Relaxed surfaces of Mg2Hf3O8 (P4332)

Miller indices refer to the conventional cell with roughly a = 8.8 Å. A slab's termination, or an adsorbate's site, needn't be the most stable one. Unless it was free, the lattice is the bulk crystal's, which may come from another functional.

A (100) slab (24 Hf, 16 Mg and 64 O atoms), relaxed in r2SCAN:
104
Lattice="8.7373 0 0 0 8.7373 0 0 0 32.7685" pbc="T T F"
O 1.444 7.493 8.016
Mg 8.368 7.967 8.116
O 5.178 7.863 8.478
O 7.877 6.16 8.572
O 7.483 0.836 8.726
O 1.14 3.51 8.66
O 3.406 1.105 8.84
Hf 5.441 1.249 8.763
O 5.519 3.178 8.923
Hf 0.971 5.364 8.934
Hf 3.199 7.804 8.893
O 3.027 5.752 9.099
Mg 6.346 6.657 9.634
Mg 2.276 2.433 9.775
Hf 7.896 1.151 10.733
O 5.634 1.253 10.742
O 5.328 5.502 10.847
Hf 5.635 3.538 10.888
O 1.166 5.353 10.929
O 3.353 7.692 10.896
O 7.501 7.814 10.897
O 1.118 1.248 10.997
O 7.617 3.154 11.092
O 3.477 3.5 11.124
Hf 3.237 5.651 11.153
Mg 4.492 0.15 11.959
Mg 0.134 4.228 12.163
O 7.858 0.895 12.856
Hf 7.638 7.433 12.864
O 3.263 1.213 13.023
O 5.44 3.107 12.974
Hf 1.298 0.892 13.099
O 3.094 5.318 13.139
O 5.593 7.781 13.12
O 7.772 5.467 13.228
O 0.952 7.655 13.235
O 1.293 3.054 13.317
Hf 3.48 3.274 13.319
Mg 6.694 2.046 14.048
Mg 2.021 6.423 14.354
O 0.935 1.089 15.15
O 7.767 3.283 15.147
O 7.435 7.431 15.066
Hf 5.26 7.644 15.097
O 5.606 0.967 15.296
O 3.146 3.401 15.296
Hf 7.437 5.259 15.288
O 5.462 5.585 15.443
O 3.281 7.505 15.42
Hf 1.087 3.064 15.497
O 0.876 5.242 15.504
Mg 8.58 8.594 16.238
Mg 4.212 4.512 16.531
Hf 5.456 1.305 17.271
O 7.65 5.601 17.349
O 1.094 7.52 17.325
O 5.244 7.864 17.264
O 7.515 0.968 17.473
O 1.238 3.402 17.472
Hf 3.069 7.846 17.481
O 3.398 1.086 17.621
O 5.304 3.279 17.619
Hf 0.891 5.462 17.671
O 3.066 5.675 17.702
Mg 6.39 6.683 18.415
Mg 2.326 2.323 18.72
Hf 7.849 1.094 19.45
O 5.661 1.315 19.452
O 5.321 5.451 19.533
O 3.403 7.639 19.54
O 1.224 5.325 19.648
O 7.463 7.788 19.629
O 7.632 3.156 19.745
Hf 5.666 3.477 19.67
O 1.071 1.261 19.795
O 3.489 3.474 19.912
Hf 3.269 5.673 19.905
Mg 4.503 0.14 20.605
Mg 0.123 4.219 20.81
O 7.845 0.868 21.645
Hf 7.605 7.455 21.616
O 3.248 1.215 21.677
O 5.487 3.121 21.772
O 5.535 7.753 21.839
Hf 1.267 0.83 21.881
O 3.133 5.292 21.872
O 7.722 5.414 21.872
O 0.959 7.604 21.922
O 1.265 3.115 22.027
Hf 3.527 3.218 22.035
Mg 6.645 1.935 22.993
Mg 1.978 6.449 23.135
O 7.396 7.354 23.67
O 1.15 1.191 23.845
Hf 5.34 7.742 23.834
O 7.774 3.264 23.929
Hf 7.568 5.302 23.875
Hf 1.073 3.12 24.006
O 3.115 3.533 24.043
O 5.508 0.859 24.108
O 3.508 6.946 24.197
O 0.809 5.243 24.29
Mg 4 5.138 24.653
O 5.813 5.613 24.753

A (110) slab (24 Hf, 16 Mg and 64 O atoms), relaxed in r2SCAN:
104
Lattice="8.7373 0 0 0 12.3564 0 0 0 27.554" pbc="T T F"
O 8.069 9.444 7.422
O 7.759 3.172 7.741
O 7.614 12.216 7.698
Hf 1.233 9.357 7.783
O 2.836 10.485 7.908
Hf 7.686 1.472 8.743
Hf 7.352 10.634 8.878
O 5.768 4.981 9.044
Hf 7.766 4.609 9.079
O 1.414 7.977 9.106
O 5.178 7.951 9.141
Mg 2.111 12.049 9.087
O 1.027 1.385 9.206
Mg 4.098 9.53 9.198
O 5.642 1.703 9.298
O 0.745 10.58 9.317
O 5.428 10.927 9.28
O 1.061 4.673 9.369
Mg 4.927 3.437 9.835
Mg 1.84 6.322 10.014
O 7.838 3.119 10.428
Hf 5.608 6.588 10.367
O 7.447 12.325 10.387
Hf 1.306 2.911 10.505
Hf 5.328 0.168 10.55
O 7.639 6.156 10.553
O 3.231 3.231 10.699
O 7.594 9.405 10.707
O 3.305 12.178 10.651
O 3.557 6.172 10.926
Hf 0.8 9.177 10.916
O 3.023 9.31 10.979
O 5.421 4.373 11.749
O 1.265 7.407 11.813
Mg 8.586 12.354 12.021
O 0.917 1.662 12.135
Mg 6.75 3.018 12.12
O 5.351 7.764 12.103
O 1.072 10.789 12.14
O 5.646 1.418 12.201
O 1.315 4.381 12.196
Mg 8.697 5.938 12.212
O 5.261 11.086 12.234
Mg 6.398 9.422 12.26
Hf 3.098 10.961 12.32
Hf 3.539 4.52 12.361
Hf 3.377 7.733 12.445
O 3.403 9.341 13.645
Hf 1.123 2.863 13.748
O 7.801 3.216 13.712
O 3.193 6.141 13.667
O 7.545 12.215 13.697
Hf 5.492 0.227 13.806
O 3.432 12.229 13.842
O 3.176 3.23 13.857
O 7.772 6.105 13.909
O 7.561 9.305 13.887
Hf 7.746 7.713 15.109
Hf 7.466 4.484 15.234
Hf 7.908 10.926 15.193
O 0.892 4.359 15.32
Mg 2.029 6.024 15.294
Mg 4.329 9.508 15.342
Mg 2.382 0.072 15.434
O 5.286 1.427 15.419
O 1.278 1.671 15.353
O 5.441 4.657 15.414
O 5.684 11.064 15.358
Mg 4.217 3.091 15.533
O 0.983 7.681 15.451
O 5.634 8.039 15.741
O 1.052 11.073 15.805
O 7.391 6.135 16.575
Hf 5.168 6.269 16.638
O 7.926 9.273 16.627
O 3.225 6.04 16.847
O 7.673 3.268 16.903
O 7.599 12.215 16.855
Hf 5.675 0.179 17.049
Hf 0.959 2.922 17.004
O 3.271 9.29 17.001
O 3.469 12.327 17.126
O 3.079 3.12 17.167
Hf 1.239 8.858 17.187
Mg 6.209 9.123 17.54
Mg 0.558 12.008 17.719
O 5.114 4.865 18.236
O 5.429 10.772 18.185
O 1.273 1.386 18.256
O 5.395 1.704 18.347
O 1.059 4.518 18.274
Mg 8.466 5.916 18.356
O 0.809 7.495 18.413
O 5.783 7.468 18.448
Mg 6.479 3.397 18.467
O 1.399 10.464 18.51
Hf 3.397 10.837 18.475
Hf 2.984 4.812 18.676
Hf 3.318 1.617 18.811
O 7.205 4.96 19.646
Hf 5.602 6.088 19.771
O 3.39 12.274 19.813
O 3.246 3.23 19.856
O 3.701 6.001 20.132

A (210) slab (36 Hf, 24 Mg and 96 O atoms), relaxed in r2SCAN:
156
Lattice="8.7373 0 0 0 19.5372 0 0 0 27.5868" pbc="T T F"
O 5.326 0.288 7.343
O 7.607 5.24 7.579
O 0.758 3.046 8.381
Hf 7.431 3.492 8.406
Mg 4.605 1.576 8.532
O 7.56 18.021 8.514
Hf 5.682 18.327 8.476
O 5.422 3.378 8.644
O 7.704 8.445 8.553
O 5.189 13.115 8.592
O 3.472 18.006 8.843
Mg 6.346 14.536 8.943
O 5.3 16.14 8.858
Mg 1.771 4.555 9.086
Hf 7.598 6.604 9.051
O 7.377 11.25 9.336
O 1.416 15.814 9.28
O 0.954 6.251 9.407
O 3.765 10.22 9.441
O 5.501 6.542 9.484
Hf 5.38 11.453 9.502
O 7.559 1.706 9.577
Hf 3.433 16.128 9.596
Hf 0.776 1.445 9.697
O 2.942 1.479 9.672
Mg 0.134 17.403 9.702
Mg 4.469 8.327 9.928
O 7.393 4.514 10.136
O 5.228 19.506 10.105
Hf 7.895 9.584 10.196
O 1.171 19.072 10.206
O 3.235 4.287 10.315
Hf 5.187 4.725 10.286
O 7.817 14.361 10.27
Hf 1.154 14.099 10.398
O 1.124 9.231 10.595
O 3.178 14.337 10.578
Hf 3.208 19.046 10.568
O 5.887 9.431 10.655
Mg 2.487 10.588 10.906
Mg 6.375 1.224 11.042
Hf 1.261 7.266 11.137
O 7.886 7.394 11.061
O 1.056 2.602 11.272
O 3.279 7.55 11.344
O 3.226 17.131 11.328
O 5.225 12.018 11.419
O 1.39 12.312 11.366
O 7.839 16.976 11.418
O 5.202 2.81 11.457
Hf 3.105 2.586 11.614
Mg 8.513 4.044 11.738
Mg 4.257 13.596 12.033
O 5.595 5.357 12.215
O 0.994 5.463 12.247
O 0.941 14.888 12.21
Hf 7.437 15.085 12.157
O 3.471 0.672 12.251
O 7.747 10.189 12.35
O 7.533 0.562 12.452
Hf 5.782 10.305 12.53
O 5.486 15.086 12.539
Mg 6.701 6.955 12.576
O 3.517 10.141 12.635
Mg 2.131 16.449 12.811
Hf 7.734 18.191 13.025
O 7.506 3.364 13.231
O 1.307 7.98 13.22
O 5.489 8.35 13.231
Hf 3.499 8.126 13.33
Hf 0.953 12.913 13.34
O 7.725 13.37 13.322
O 1.019 17.946 13.35
O 3.402 3.353 13.419
Hf 5.484 3.737 13.434
O 5.642 18.14 13.396
O 3.095 13.097 13.599
Mg 0.198 9.565 13.74
Mg 4.567 0.204 13.847
O 7.464 16.209 13.988
Hf 1.115 6.032 14.153
O 7.77 6.416 14.168
O 1.273 11.166 14.191
O 5.387 11.359 14.237
Hf 5.322 16.393 14.247
Hf 7.868 1.643 14.257
O 3.357 15.935 14.265
O 1.12 1.418 14.356
O 5.675 1.789 14.367
O 3.137 6.404 14.356
Hf 3.366 11.115 14.562
Mg 6.499 12.857 14.776
Mg 2.332 2.814 15.011
O 1.117 14.22 15.048
O 7.885 19.165 14.951
O 3.165 9.206 15.134
Hf 1.414 19.001 15.057
O 3.378 19.117 15.237
O 5.362 4.306 15.34
O 7.84 9.097 15.336
O 1.226 4.411 15.372
Hf 3.069 14.221 15.429
O 5.31 14.418 15.377
Mg 8.625 15.709 15.553
Mg 4.144 5.725 15.849
Hf 7.473 7.182 15.973
O 0.833 6.959 16.13
O 7.648 2.218 16.243
O 3.47 12.33 16.168
O 5.758 16.994 16.221
O 0.856 17.287 16.167
O 5.425 7.166 16.315
O 7.594 12.175 16.259
Hf 5.629 2.503 16.45
O 3.517 2.375 16.525
Mg 2.007 8.545 16.544
Mg 6.856 18.718 16.681
O 1.518 0.337 16.932
O 5.493 0.538 16.991
Hf 7.577 10.26 17.019
O 7.546 14.969 17.009
Hf 5.522 15.207 17.189
Hf 0.818 5.044 17.3
O 7.604 5.482 17.272
O 3.448 14.945 17.317
Hf 3.526 0.184 17.391
O 5.539 10.234 17.381
O 3.025 5.255 17.451
O 0.859 9.799 17.482
Mg 0.1 1.442 17.658
Hf 5.145 8.323 17.889
O 7.31 8.29 17.915
Mg 4.503 11.903 17.884
O 3.19 8.063 18.01
Hf 7.802 13.178 17.99
O 1.132 3.227 18.103
Hf 1.012 17.853 18.085
O 8.134 19.086 18.146
O 5.323 3.518 18.18
O 5.785 13.492 18.307
O 3.008 18.056 18.251
Hf 3.229 3.165 18.536
Mg 6.14 5.214 18.5
Mg 1.977 14.769 18.644
O 7.841 11.3 18.744
O 0.932 13.166 18.729
O 1.053 6.391 18.942
O 3.335 1.324 19.034
O 0.82 16.191 18.994
Mg 0.237 8.192 19.055
Hf 1.314 10.979 19.111
O 3.191 11.285 19.073
Hf 3.062 6.276 19.181
O 5.127 6.723 19.205
O 3.239 4.528 20.008
O 0.958 9.481 20.243

A (211) slab (36 Hf, 24 Mg and 96 O atoms), relaxed in r2SCAN with the first 68 atoms held:
156
Lattice="12.3564 0 0 0 15.1334 0 0 0 27.2672" pbc="T T F"
Mg 0 5.129 11.61
Hf 6.031 14.503 11.595
O 0.099 3.161 11.69
Mg 0.208 8.743 11.73
O 0.089 10.712 11.684
O 3 2.999 11.788
Hf 3.237 6.695 11.765
O 2.99 10.566 11.804
O 9.168 3.306 11.896
Hf 9.415 7.177 11.936
O 9.178 10.873 11.913
O 6.267 3.161 12.016
Mg 6.386 5.129 11.97
O 6.277 10.712 12.01
Mg 6.178 8.743 12.09
Hf 12.209 14.503 12.106
Hf 7.87 1.892 12.486
Hf 4.634 2.133 12.572
O 10.723 5.667 12.576
O 1.535 5.829 12.634
O 7.417 13.117 12.566
O 10.713 13.25 12.582
O 1.554 13.395 12.633
Hf 1.397 2.133 12.827
O 4.732 5.829 12.788
O 4.723 13.395 12.805
O 8.028 5.8 12.918
O 6.178 0.755 13.281
Mg 9.059 13.787 13.514
O 0.188 0.622 13.639
O 9.079 0.623 13.64
O 3.089 1.005 13.634
Hf 9.563 4.414 13.634
O 3.089 7.823 13.634
O 0.188 8.205 13.628
O 9.079 8.205 13.628
Mg 3.089 9.834 13.634
Hf 5.883 11.981 13.634
Mg 3.089 14.127 13.634
Mg 9.059 10.174 13.754
O 6.178 8.073 13.986
O 8.028 3.028 14.349
Hf 1.397 6.695 14.44
O 4.732 2.999 14.48
O 4.723 10.566 14.463
O 1.535 2.999 14.634
O 1.554 10.566 14.634
O 10.723 3.161 14.691
Hf 4.634 6.695 14.696
O 10.713 10.711 14.686
O 7.417 10.844 14.702
Hf 7.87 6.936 14.781
Mg 6.178 0.085 15.177
Hf 12.209 9.458 15.162
Hf 9.415 1.651 15.332
Mg 6.386 3.699 15.297
O 6.267 5.667 15.251
O 6.277 13.25 15.257
O 9.168 5.522 15.371
O 9.178 13.088 15.355
Mg 0.208 0.085 15.537
Hf 3.237 2.133 15.503
O 3 5.829 15.48
O 2.99 13.395 15.463
O 0.099 5.667 15.577
O 0.089 13.25 15.583
Mg 0 3.699 15.657
Hf 6.031 9.458 15.673
O 1.449 12.907 7.185
O 10.426 13.116 7.221
O 1.336 5.559 7.489
O 10.672 5.631 7.627
Mg 12.183 13.895 7.588
Hf 12.187 4.504 8.196
O 8.801 7.945 8.289
O 2.98 8.28 8.342
Mg 6.101 10.311 8.256
Hf 9.545 11.905 8.349
O 12.159 0.461 8.399
O 12.292 8.12 8.391
O 4.326 10.936 8.445
Hf 2.758 12.189 8.355
Hf 1.619 6.952 8.847
O 7.704 11.153 8.824
Hf 10.501 7.146 8.876
Mg 0.157 9.907 8.899
O 1.164 3.043 8.987
O 5.755 8.692 9.115
O 10.804 3.158 9.165
O 10.903 10.869 9.234
O 1.796 10.801 9.355
Hf 7.218 7.331 9.452
Hf 12.13 1.745 9.809
O 12.289 5.729 9.767
Hf 3.615 9.329 9.842
O 9.314 12.936 10.044
O 2.83 13.25 9.982
Mg 2.465 3.826 10.12
O 2.835 5.689 10.067
O 6.457 5.703 10.111
O 9.24 6.055 10.148
Mg 9.518 4.153 10.182
O 6.291 13.169 10.192
Mg 9.364 14.864 10.337
O 12.34 13.059 10.521
Mg 2.842 15.071 10.507
O 1.856 8.14 10.73
O 10.882 8.085 10.889
Hf 7.532 11.761 10.878
O 7.734 0.503 11.02
O 10.913 0.54 11.014
O 4.533 0.645 11.078
O 1.25 0.745 11.128
O 7.74 8.13 11.17
Hf 10.854 11.766 11.225
O 4.479 8.217 11.281
Hf 1.693 11.94 11.3
O 4.564 0.668 16.163
O 7.598 0.952 16.222
O 1.205 7.986 16.194
O 4.547 8.15 16.184
O 7.745 8.324 16.235
Hf 1.728 11.878 16.249
Hf 7.656 12.075 16.305
O 10.894 0.797 16.36
Hf 10.864 12.307 16.388
O 1.839 0.77 16.488
O 10.922 8.329 16.541
Mg 2.854 8.916 16.767
O 12.333 10.851 16.774
Mg 9.307 9.279 16.875
Mg 9.026 4.673 17.141
Hf 11.984 6.76 17.129
O 6.334 10.787 17.07
O 9.382 2.73 17.202
O 2.907 3.203 17.192
Mg 2.497 5.076 17.223
O 2.9 10.691 17.201
O 9.193 11.125 17.165
Hf 3.189 14.54 17.151
O 7.082 3.767 17.286
O 0.012 3.031 17.498
Hf 7.634 1.971 17.867
O 1.873 13.262 17.915
O 10.687 5.497 18.008
O 10.912 13.326 18.043
O 1.04 5.866 18.286
Hf 10.714 1.461 18.387
Hf 1.773 1.889 18.475
Mg 0.225 13.861 18.645
O 3.203 0.61 18.791
O 0.158 0.652 18.915
O 8.873 0.958 18.995
Hf 12.149 4.222 19.062
O 10.787 2.993 19.672
O 1.414 3.348 19.758
